Relaxed structures from a DFT study of these cases:
- Al on Ga's site with added H near the interface of amorphous HfO2 on amorphous InGa3Zn2O8
- Al on Ga's site near the interface of amorphous HfO2 on amorphous InGa3Zn2O8

They can include metastable forms and reference structures, such as a clean host or a free molecule. Learned potentials proposed many of the starting structures, and made any amorphous part.

A periodic cell (Ga30HHf40In10O160Zn20, net moment 1 μB), relaxed in r2SCAN:
261
Lattice="11 0 0 0 11 0 0 0 25.96" pbc="T T T"
O 6.274 8.394 0.009
Ga 0.86 4.839 0.185
O 0.626 1.317 0.361
Ga 1.818 9.367 0.552
O 4.283 0.001 0.656
O 4.526 5.739 0.735
O 0.455 8.136 0.853
O 3.451 8.458 0.894
Zn 4.813 1.889 1.014
O 10.281 5.849 0.95
In 9.751 2.419 1.075
O 7.731 9.959 1.297
O 1.839 5.548 1.647
Zn 7.322 0.839 1.699
O 7.187 5.829 1.707
Zn 7.074 7.988 1.779
In 9.825 9.798 1.798
O 1.106 10.384 1.952
Ga 1.436 1.291 2.091
O 6.321 2.644 2.115
Zn 5.706 4.566 2.078
Ga 4.508 9.78 2.075
O 3.19 2.032 2.191
O 0.649 3.082 2.292
Ga 0.537 6.814 2.26
O 8.995 7.774 2.347
O 9.366 0.862 2.472
Ga 8.896 5.701 2.523
In 3.492 6.777 2.456
Zn 2.602 3.866 2.618
O 9.082 3.772 2.687
O 5.788 0.067 2.948
O 5.244 8.082 2.855
O 1.755 7.889 3.123
O 4.207 4.874 3.353
O 3.387 10.156 3.499
Zn 7.608 2.842 3.623
O 10.629 5.87 3.575
Zn 4.068 0.98 3.734
Ga 10.937 4.057 3.711
Ga 1.553 9.679 3.761
O 10.364 9.619 3.942
O 1.18 0.847 4.014
O 8.202 6.069 4.306
Ga 6.769 10.67 4.434
In 10.096 0.713 4.536
In 9.09 7.967 4.513
O 1.867 4.135 4.581
Ga 5.478 7.916 4.709
O 7.121 8.905 4.689
O 8.018 1.018 4.907
O 3.406 6.851 4.863
O 10.409 2.908 5.061
O 6.654 3.577 5.085
Ga 3.468 5.029 5.137
O 3.781 1.989 5.282
In 1.774 2.183 5.541
Ga 7.22 5.219 5.551
O 1.63 9.308 5.614
O 5.854 6.429 5.687
O 5.88 0.232 5.949
Ga 2.713 7.966 6.119
Zn 5.131 2.97 6.166
O 4.537 8.673 6.326
O 9.709 7.958 6.488
O 10.686 0.319 6.564
Zn 0.015 9.374 6.685
Ga 7.448 1.127 6.751
Ga 10.321 3.476 6.827
O 4.023 4.506 6.835
Ga 4.803 10.329 7.085
O 10.473 5.231 7.231
O 0.965 2.774 7.345
O 7.887 5.208 7.294
Zn 5.624 7.184 7.412
O 3.132 0.156 7.491
O 6.28 2.305 7.588
O 9.019 2.352 7.563
Ga 9.078 6.655 7.631
O 2.015 7.397 7.717
H 3.317 1.07 7.798
O 8.248 10.788 7.825
Ga 9.877 0.651 8.201
O 7.369 7.647 8.226
Zn 0.885 5.87 8.27
O 5.758 10.377 8.626
In 7.629 3.617 8.697
O 0.393 9.788 8.667
Ga 4.138 4.611 8.788
O 4.517 6.624 8.885
Ga 7.432 9.41 8.87
Ga 2.156 10.304 8.934
Zn 1.658 2.656 9.047
O 3.694 2.773 9.075
Zn 5.505 1.463 9.197
O 10.182 6.894 9.229
Ga 2.83 7.357 9.446
O 3.451 9.156 9.534
O 5.934 4.58 9.611
O 2.334 5.417 9.587
O 1.913 0.764 9.968
O 9.893 1.012 10.041
Ga 10.704 8.668 10.02
O 7.166 2.029 10.104
O 8.929 9.322 10.142
In 6.289 6.614 10.192
O 8.836 4.147 10.455
O 6.403 8.809 10.495
O 1.342 7.824 10.607
Ga 9.532 5.858 10.688
Ga 4.839 9.852 10.677
O 4.817 0.676 10.789
O 1.105 3.117 10.8
Ga 8.294 0.899 11.02
Zn 0.457 0.437 11.155
In 3.293 1.976 11.188
O 8.116 6.84 11.188
Ga 1.825 4.792 11.427
Zn 7.201 3.445 11.565
O 3.539 4.012 11.639
O 10.956 5.312 11.696
Ga 7.933 8.78 11.696
O 5.053 6.669 11.876
O 0.078 9.594 11.86
In 10.239 3.126 12.026
O 7.669 10.658 12.223
O 4.465 9.333 12.384
O 8.329 2.077 12.512
Ga 4.714 5.041 12.521
Ga 1.132 8.032 12.497
O 10.965 1.281 12.841
O 2.097 6.311 12.822
O 2.801 0.935 12.924
O 6.22 4.113 12.984
Zn 5.67 8.043 13.192
O 1.293 3.728 13.34
O 10.578 7.404 13.409
O 7.573 8.225 13.393
Zn 10.36 10.385 13.475
Zn 3.437 10.216 13.634
O 9.701 4.179 13.819
Hf 0.233 5.515 13.875
Hf 7.403 0.79 14.09
Hf 1.558 1.945 14.097
O 2.094 8.606 14.068
O 4.272 5.22 14.368
Zn 8.91 7.446 14.539
O 5.719 2.012 14.711
Hf 3.168 6.912 14.709
O 8.908 10.658 14.74
Hf 5.718 4.004 15.047
O 4.909 7.925 14.975
O 0.514 10.77 15.057
O 8.46 2.122 15.339
O 6.106 10.599 15.266
O 1.647 5.664 15.367
O 3.032 2.436 15.498
O 3.286 10.567 15.529
O 7.313 5.048 15.594
O 10.056 5.944 15.618
O 0.404 2.174 15.764
Hf 9.118 4.075 15.812
Hf 9.935 0.836 16.103
Hf 4.592 0.972 16.114
O 7.94 7.865 16.165
Hf 1.557 9.448 16.154
Hf 6.157 8.85 16.421
O 2.692 7.659 16.605
O 10.982 8.1 16.708
O 5.391 3.942 17.034
O 10.949 4.109 17.053
Hf 0.675 6.199 17.08
Hf 1.823 2.981 17.151
O 10.107 10.375 17.501
O 5.945 1.202 17.606
O 5.469 7.179 17.556
O 8.43 4.264 17.727
Hf 9.126 8.485 17.743
Hf 6.841 5.621 17.8
O 9.515 1.828 17.879
O 3.488 1.862 17.89
O 4.929 9.71 17.913
O 7.482 9.69 17.896
O 2.138 10.086 17.898
O 2.177 4.817 18.013
Hf 3.678 8.074 18.431
O 1.036 1.776 18.569
O 8.231 6.838 18.686
Hf 5.27 2.834 18.797
Hf 10.05 3.642 18.899
O 10.746 5.757 18.907
O 1.65 7.507 18.988
Hf 10.069 0.415 19.248
Hf 6.403 10.932 19.207
Hf 2.67 0.489 19.317
O 6.074 4.761 19.421
O 10.131 8.429 19.544
O 3.833 6.449 19.672
O 6.914 2.089 19.788
Hf 1.779 5.615 19.919
O 4.626 0.925 19.987
O 3.254 9.416 20.091
O 8.357 10.8 20.111
O 0.768 10.783 20.185
O 0.726 3.895 20.323
O 8.857 4.523 20.275
O 4.179 3.436 20.428
Hf 9.459 6.499 20.445
O 9.849 2.078 20.458
Hf 0.964 8.764 20.51
O 6.132 9.738 20.918
O 2.362 1.595 21.13
Hf 4.741 5.317 21.172
Hf 7.607 3.248 21.274
O 0.406 6.782 21.271
O 8.045 7.68 21.312
Hf 0.555 2.279 21.517
O 2.658 5.579 21.745
Hf 8.092 9.625 21.796
Hf 4.369 9.041 21.86
O 10.261 9.452 21.928
Hf 4.209 2.003 21.991
O 6.639 4.897 21.978
O 5.286 7.173 22.013
O 2.283 8.43 22.145
O 6.225 2.135 22.499
O 9.136 5.727 22.489
O 4.234 10.96 22.518
O 8.702 2.8 22.925
O 4.244 3.965 22.9
Hf 7.23 6.674 22.944
O 0.482 3.465 23.117
Hf 1.633 6.754 23.071
O 0.425 0.927 23.221
O 7.165 8.713 23.471
O 8.66 10.758 23.47
Hf 10.657 10.143 23.727
Hf 9.665 4.357 23.846
O 3.171 1.714 24.01
O 0.344 8.201 23.971
O 4.271 8.92 24.011
Hf 7.104 2.204 24.397
O 3.099 6.347 24.407
O 0.306 5.782 24.507
O 5.789 5.956 24.459
Hf 1.274 2.168 24.65
Hf 3.928 10.861 24.554
O 6.082 0.315 24.692
O 8.446 6.641 24.748
Hf 4.141 4.47 24.783
O 1.929 10.298 24.948
O 8.03 3.949 25.032
Hf 7.496 9.941 25.128
Hf 4.629 7.451 25.346
O 5.429 3 25.406
Hf 10.187 7.351 25.38
O 10.666 3.492 25.516
O 2.327 3.812 25.479
O 9.593 9.415 25.469
Zn 7.202 5.494 25.8
O 8.232 1.306 25.874

A periodic cell (Ga30HHf40In10O160Zn20, charge -1), relaxed in r2SCAN:
261
Lattice="11 0 0 0 11 0 0 0 25.96" pbc="T T T"
O 6.309 8.369 0.012
Ga 0.882 4.834 0.199
O 0.649 1.333 0.391
Ga 1.828 9.337 0.549
O 4.291 10.969 0.647
O 4.536 5.718 0.716
O 0.591 7.997 0.777
O 3.47 8.435 0.895
Zn 4.78 1.874 0.963
O 10.281 5.809 0.956
In 9.752 2.451 1.123
O 7.722 9.948 1.316
Zn 7.306 0.848 1.708
O 1.849 5.49 1.684
O 7.208 5.859 1.715
Zn 7.114 7.961 1.8
In 9.802 9.829 1.841
O 1.034 10.342 1.921
Ga 1.409 1.291 2.143
O 3.162 2.026 2.131
O 6.216 2.6 2.141
Zn 5.746 4.561 2.092
Ga 4.524 9.738 2.069
Ga 0.511 6.76 2.265
O 9.084 7.781 2.33
O 0.592 3.031 2.422
O 9.363 0.867 2.477
In 3.471 6.763 2.452
O 8.867 3.698 2.586
Ga 8.91 5.578 2.558
Zn 2.682 3.826 2.716
O 5.252 8.055 2.839
O 5.802 0.015 2.942
O 1.702 7.854 3.144
O 4.285 4.925 3.369
O 3.355 10.142 3.441
Zn 4.114 0.978 3.621
O 10.605 5.78 3.565
Zn 7.534 2.805 3.663
Ga 1.507 9.666 3.732
Ga 0.231 4.083 3.944
O 1.198 0.74 4.049
O 10.302 9.669 3.986
O 8.193 6.061 4.303
Ga 6.776 10.631 4.442
In 10.102 0.823 4.543
O 1.968 4.319 4.547
In 9.095 7.96 4.495
Ga 5.448 7.872 4.703
O 7.114 8.862 4.65
O 3.493 6.945 4.841
O 8.001 0.998 4.876
O 3.764 1.967 5.131
O 10.365 2.97 5.117
O 6.604 3.574 5.117
Ga 3.526 5.102 5.159
Ga 7.228 5.199 5.565
O 1.589 9.325 5.586
O 5.89 6.429 5.724
O 5.894 0.197 5.95
In 1.977 1.29 5.984
Zn 5.017 2.92 6.147
Ga 2.754 8.056 6.111
O 4.587 8.687 6.327
O 9.71 8.01 6.469
O 10.831 0.439 6.573
Zn 10.981 9.45 6.724
Ga 7.387 1.144 6.755
O 4.074 4.564 6.841
Ga 10.231 3.523 6.866
H 1.976 2.699 7.045
O 10.57 5.3 7.066
Ga 4.774 10.364 7.114
O 8.724 2.422 7.338
O 7.961 5.213 7.291
Zn 5.663 7.26 7.418
O 3.065 10.97 7.363
O 6.135 2.288 7.591
Ga 9.121 6.677 7.595
O 2.075 7.403 7.68
O 8.352 10.884 7.83
Ga 9.914 1.032 8.21
Zn 0.912 5.895 8.222
O 7.419 7.694 8.206
O 10.976 2.627 8.276
O 5.804 10.382 8.615
In 7.54 3.613 8.675
O 0.476 9.729 8.651
Ga 4.152 4.683 8.78
Ga 7.513 9.476 8.83
Zn 1.74 2.618 8.908
O 4.543 6.679 8.884
Ga 2.222 10.331 8.88
O 3.691 2.893 9.144
Zn 5.375 1.523 9.186
O 10.209 6.861 9.192
Ga 2.842 7.399 9.429
O 5.947 4.653 9.596
O 2.348 5.463 9.559
O 3.47 9.17 9.593
O 1.908 0.765 9.937
Ga 10.745 8.673 9.991
O 9.807 1.017 10.125
O 7.085 2.072 10.121
O 8.975 9.295 10.136
In 6.314 6.673 10.181
O 8.825 4.14 10.432
O 6.449 8.841 10.481
O 1.339 7.799 10.603
Ga 9.549 5.84 10.656
Ga 4.879 9.882 10.675
O 4.748 0.699 10.761
O 1.224 3.103 10.833
Ga 8.209 0.933 11.032
Zn 0.434 0.434 11.095
In 3.226 2.024 11.187
O 8.147 6.833 11.174
Ga 1.866 4.815 11.381
Zn 7.235 3.491 11.581
O 3.574 4.062 11.664
O 10.976 5.281 11.665
Ga 7.969 8.788 11.675
O 5.101 6.709 11.888
O 0.107 9.601 11.855
In 10.283 3.097 11.952
O 7.633 10.664 12.224
O 4.549 9.386 12.404
O 8.32 2.089 12.532
Ga 4.753 5.082 12.524
Ga 1.145 8.041 12.486
O 0.01 1.286 12.833
O 2.112 6.321 12.807
O 2.855 0.968 12.954
O 6.247 4.141 13.006
Zn 5.72 8.079 13.205
O 1.33 3.736 13.389
O 10.601 7.394 13.388
O 7.627 8.236 13.376
Zn 10.384 10.407 13.455
Zn 3.463 10.236 13.624
O 9.729 4.155 13.789
Hf 0.257 5.499 13.847
Hf 7.419 0.797 14.084
Hf 1.584 1.954 14.1
O 2.124 8.622 14.051
O 4.286 5.24 14.372
Zn 8.955 7.468 14.531
O 5.74 2.013 14.714
Hf 3.185 6.928 14.694
O 8.925 10.665 14.724
Hf 5.707 4.003 15.047
O 4.934 7.935 14.978
O 0.504 10.728 15.064
O 8.491 2.122 15.348
O 6.124 10.601 15.285
O 1.661 5.693 15.352
O 3.073 2.457 15.513
O 3.299 10.578 15.532
O 7.307 5.049 15.593
O 10.068 5.943 15.594
O 0.462 2.113 15.798
Hf 9.115 4.088 15.775
Hf 9.949 0.822 16.108
Hf 4.611 0.975 16.116
O 7.967 7.887 16.151
Hf 1.584 9.447 16.153
Hf 6.175 8.848 16.428
O 2.722 7.667 16.602
O -0.001 8.094 16.712
O 5.409 3.924 17.043
O 10.958 4.095 17.022
Hf 0.678 6.187 17.061
Hf 1.845 2.969 17.157
O 10.105 10.368 17.518
O 5.954 1.185 17.622
O 5.488 7.164 17.555
O 8.447 4.253 17.705
Hf 9.142 8.478 17.746
Hf 6.852 5.601 17.801
O 9.529 1.813 17.893
O 3.5 1.851 17.903
O 4.945 9.691 17.933
O 7.492 9.675 17.919
O 2.144 10.099 17.898
O 2.182 4.816 18.005
Hf 3.696 8.059 18.433
O 1.048 1.787 18.595
O 8.244 6.826 18.677
Hf 5.286 2.821 18.808
Hf 10.063 3.629 18.88
O 10.758 5.746 18.893
O 1.667 7.503 18.989
Hf 6.413 10.918 19.225
Hf 10.076 0.407 19.266
Hf 2.674 0.488 19.33
O 6.079 4.751 19.423
O 10.145 8.416 19.549
O 3.846 6.435 19.674
O 6.927 2.075 19.8
Hf 1.789 5.61 19.913
O 4.633 0.914 20.002
O 3.261 9.401 20.096
O 8.366 10.791 20.13
O 8.857 4.506 20.245
O 0.781 10.77 20.186
O 0.727 3.899 20.327
O 4.186 3.424 20.431
Hf 9.473 6.478 20.434
O 9.851 2.075 20.476
Hf 0.978 8.753 20.514
O 6.148 9.726 20.945
O 2.363 1.597 21.147
Hf 4.754 5.301 21.177
Hf 7.641 3.228 21.285
O 0.419 6.773 21.264
O 8.066 7.667 21.311
Hf 0.558 2.295 21.536
O 2.666 5.568 21.742
Hf 8.116 9.608 21.815
Hf 4.376 9.024 21.864
O 10.273 9.463 21.931
Hf 4.218 1.993 22
O 6.656 4.875 21.975
O 5.308 7.16 22.013
O 2.291 8.417 22.155
O 6.239 2.117 22.499
O 9.154 5.687 22.452
O 4.226 10.944 22.517
O 4.257 3.957 22.899
Hf 7.258 6.647 22.937
O 8.711 2.801 22.955
O 0.476 3.47 23.136
Hf 1.639 6.735 23.075
O 0.432 0.923 23.236
O 7.232 8.674 23.502
O 8.679 10.747 23.496
Hf 10.674 10.134 23.743
Hf 9.655 4.382 23.893
O 0.317 8.176 23.945
O 3.175 1.699 24.022
O 4.297 8.905 24.012
Hf 7.122 2.177 24.403
O 3.123 6.345 24.393
O 0.327 5.772 24.518
O 5.82 5.943 24.457
Hf 3.928 10.842 24.553
O 6.082 0.286 24.682
Hf 1.274 2.167 24.67
O 8.508 6.514 24.718
Hf 4.155 4.464 24.788
O 1.926 10.27 24.942
O 8.032 3.906 25.076
Hf 7.512 9.941 25.155
O 5.436 2.98 25.388
Hf 10.204 7.343 25.4
Hf 4.66 7.434 25.35
O 10.68 3.484 25.537
O 2.34 3.813 25.465
O 9.623 9.395 25.511
Zn 7.214 5.47 25.819
O 8.223 1.263 25.887

A periodic cell (Ga30HHf40In10O160Zn20, charge -1), relaxed in r2SCAN:
261
Lattice="11 0 0 0 11 0 0 0 25.96" pbc="T T T"
O 6.25 8.374 0.006
Ga 0.818 4.833 0.162
O 0.592 1.294 0.353
Ga 1.776 9.334 0.548
O 4.476 5.723 0.715
O 4.264 10.965 0.658
O 0.473 8.05 0.815
O 10.219 5.815 0.926
O 3.414 8.437 0.905
Zn 4.742 1.867 0.99
In 9.694 2.421 1.085
O 7.656 9.956 1.312
O 1.78 5.505 1.634
Zn 7.252 0.84 1.722
O 7.125 5.831 1.697
Zn 7.03 7.96 1.791
In 9.749 9.792 1.815
O 1.006 10.344 1.929
Ga 1.359 1.261 2.117
O 6.197 2.601 2.141
Zn 5.661 4.549 2.086
Ga 4.477 9.753 2.095
O 3.112 2.002 2.158
O 0.516 2.993 2.33
Ga 0.457 6.752 2.251
O 8.971 7.765 2.322
In 3.425 6.762 2.443
O 9.308 0.838 2.462
Ga 8.825 5.606 2.529
O 8.877 3.709 2.59
Zn 2.551 3.822 2.618
O 5.205 8.055 2.862
O 5.735 0.036 2.988
O 1.659 7.83 3.14
O 4.159 4.885 3.325
O 10.514 5.797 3.537
O 3.302 10.141 3.461
Zn 4.004 0.986 3.706
Zn 7.51 2.842 3.657
Ga 1.464 9.636 3.73
Ga 0.034 4.032 3.822
O 10.283 9.615 3.96
O 1.142 0.741 4.056
O 8.095 6.046 4.286
O 1.778 4.262 4.424
In 10.055 0.773 4.504
In 9.041 7.923 4.486
Ga 6.716 10.62 4.472
Ga 5.432 7.825 4.729
O 7.079 8.852 4.677
O 3.453 6.908 4.837
O 7.983 0.97 4.912
O 10.193 2.938 5.035
O 6.525 3.565 5.097
Ga 3.304 5.048 5.066
O 3.655 1.925 5.277
Ga 7.19 5.167 5.591
O 1.613 9.302 5.588
O 5.848 6.391 5.772
O 5.865 0.199 5.984
In 1.877 1.209 6.035
Ga 2.772 8.024 6.129
Zn 4.973 2.958 6.204
O 9.748 7.9 6.434
O 4.585 8.656 6.357
O 10.791 0.3 6.536
O 3.63 4.424 6.728
Zn 0.021 9.31 6.708
Ga 7.44 1.107 6.763
Ga 10.418 3.409 6.802
Ga 4.751 10.345 7.13
O 8.059 5.145 7.243
O 10.631 5.169 7.2
O 0.972 2.56 7.37
O 3.044 10.986 7.399
Zn 5.685 7.191 7.48
O 6.279 2.297 7.551
O 9.053 2.327 7.551
Ga 9.191 6.594 7.601
O 2.106 7.42 7.721
O 8.328 10.754 7.763
H 5.745 4.652 7.853
Ga 9.923 0.686 8.19
Zn 1.003 5.846 8.242
O 7.449 7.618 8.241
Ga 4.294 4.652 8.544
O 0.451 9.798 8.647
O 5.798 10.348 8.627
In 7.641 3.635 8.714
Ga 7.493 9.402 8.845
Ga 2.236 10.325 8.927
Zn 1.825 2.711 9.01
O 4.609 6.602 8.985
O 3.821 2.929 9.147
Zn 5.508 1.51 9.171
O 10.269 6.895 9.175
Ga 2.893 7.367 9.478
O 2.356 5.488 9.612
O 3.505 9.159 9.597
O 1.997 0.786 9.971
O 9.977 1.011 10.029
O 7.242 1.974 10.012
Ga 10.758 8.687 9.994
O 8.997 9.342 10.099
O 6.374 4.596 10.161
In 6.407 6.659 10.288
O 9.1 4.1 10.37
O 6.495 8.837 10.511
Ga 9.643 5.846 10.64
O 1.372 7.868 10.618
Ga 4.922 9.894 10.665
O 4.856 0.721 10.765
O 1.236 3.151 10.792
Ga 8.364 0.948 10.995
Zn 0.542 0.462 11.151
In 3.351 2.045 11.191
O 8.296 6.888 11.214
Ga 1.916 4.85 11.409
Zn 7.276 3.548 11.567
O 0.051 5.357 11.708
Ga 8.045 8.817 11.69
O 3.59 4.049 11.754
O 0.098 9.63 11.857
In 10.326 3.16 11.989
O 5.126 6.729 11.952
O 7.808 10.691 12.219
O 4.601 9.44 12.406
O 8.35 2.137 12.481
Ga 4.849 5.061 12.521
Ga 1.159 8.078 12.5
O 0.018 1.317 12.838
O 2.14 6.362 12.832
O 2.856 0.977 12.921
O 6.298 4.113 13.107
Zn 5.742 8.117 13.228
O 1.313 3.75 13.377
O 10.634 7.45 13.443
O 7.643 8.274 13.383
Zn 10.346 10.432 13.448
Zn 3.477 10.25 13.619
O 9.724 4.213 13.798
Hf 0.264 5.542 13.862
O 2.152 8.656 14.049
Hf 7.439 0.845 14.072
Hf 1.625 1.98 14.099
O 4.29 5.255 14.374
Zn 8.966 7.51 14.537
O 5.75 2.015 14.734
Hf 3.199 6.931 14.686
O 8.906 10.694 14.746
O 4.932 7.963 14.988
Hf 5.672 4.008 15.08
O 0.474 10.711 15.056
O 8.513 2.157 15.325
O 6.134 10.615 15.28
O 1.665 5.704 15.362
O 3.112 2.511 15.497
O 3.276 10.623 15.518
O 7.269 5.075 15.643
O 10.06 5.976 15.612
O 0.514 2.091 15.799
Hf 9.087 4.138 15.776
Hf 9.958 0.84 16.106
Hf 4.623 0.974 16.118
O 7.964 7.912 16.149
Hf 1.58 9.453 16.135
Hf 6.172 8.864 16.426
O 2.719 7.677 16.601
O -0.001 8.111 16.723
O 10.948 4.096 17.006
O 5.392 3.947 17.092
Hf 0.674 6.203 17.066
Hf 1.853 2.984 17.154
O 10.076 10.379 17.513
O 5.954 1.196 17.63
O 5.485 7.177 17.571
O 8.439 4.26 17.72
Hf 9.131 8.486 17.744
Hf 6.828 5.598 17.825
O 3.493 1.849 17.89
O 9.525 1.821 17.887
O 4.923 9.711 17.916
O 7.475 9.674 17.936
O 2.127 10.11 17.887
O 2.168 4.826 18.009
Hf 3.686 8.065 18.427
O 1.049 1.813 18.598
O 8.231 6.832 18.681
Hf 5.265 2.82 18.823
Hf 10.059 3.636 18.873
O 10.745 5.752 18.891
O 1.653 7.51 18.989
Hf 6.393 10.921 19.225
Hf 10.045 0.408 19.263
Hf 2.653 0.494 19.314
O 6.088 4.733 19.469
O 10.126 8.426 19.552
O 3.832 6.431 19.669
O 6.907 2.073 19.808
Hf 1.772 5.617 19.915
O 4.61 0.921 20
O 3.242 9.406 20.091
O 8.34 10.799 20.135
O 0.755 10.777 20.175
O 0.716 3.907 20.332
O 8.857 4.511 20.26
O 4.15 3.432 20.433
Hf 9.449 6.489 20.436
O 9.839 2.079 20.459
Hf 0.958 8.763 20.505
O 6.117 9.731 20.938
O 2.343 1.586 21.144
Hf 4.723 5.306 21.186
Hf 7.597 3.259 21.269
O 0.392 6.782 21.263
O 8.039 7.677 21.316
Hf 0.541 2.289 21.516
O 2.642 5.587 21.746
Hf 8.081 9.619 21.814
Hf 4.347 9.034 21.862
O 10.24 9.469 21.935
Hf 4.185 1.994 22.001
O 6.618 4.889 22.002
O 5.272 7.169 22.011
O 2.257 8.432 22.153
O 6.2 2.13 22.497
O 9.117 5.708 22.471
O 4.203 10.949 22.523
O 8.673 2.795 22.928
O 4.213 3.957 22.904
Hf 7.214 6.668 22.941
O 0.447 3.462 23.12
Hf 1.601 6.753 23.069
O 0.403 0.919 23.219
O 7.161 8.702 23.487
O 8.639 10.754 23.495
Hf 10.633 10.142 23.742
Hf 9.627 4.356 23.854
O 3.141 1.696 24.024
O 0.29 8.189 23.96
O 4.249 8.906 24.011
Hf 7.07 2.19 24.394
O 3.066 6.344 24.402
O 0.273 5.775 24.495
O 5.758 5.949 24.455
Hf 3.894 10.843 24.557
O 6.04 0.301 24.681
Hf 1.236 2.157 24.657
O 8.423 6.587 24.731
Hf 4.105 4.465 24.79
O 1.895 10.265 24.945
O 7.995 3.924 25.043
Hf 7.46 9.944 25.148
Hf 4.603 7.437 25.349
O 5.391 2.988 25.404
Hf 10.147 7.341 25.384
O 10.633 3.471 25.512
O 2.292 3.803 25.468
O 9.563 9.401 25.503
Zn 7.163 5.472 25.798
O 8.172 1.279 25.883
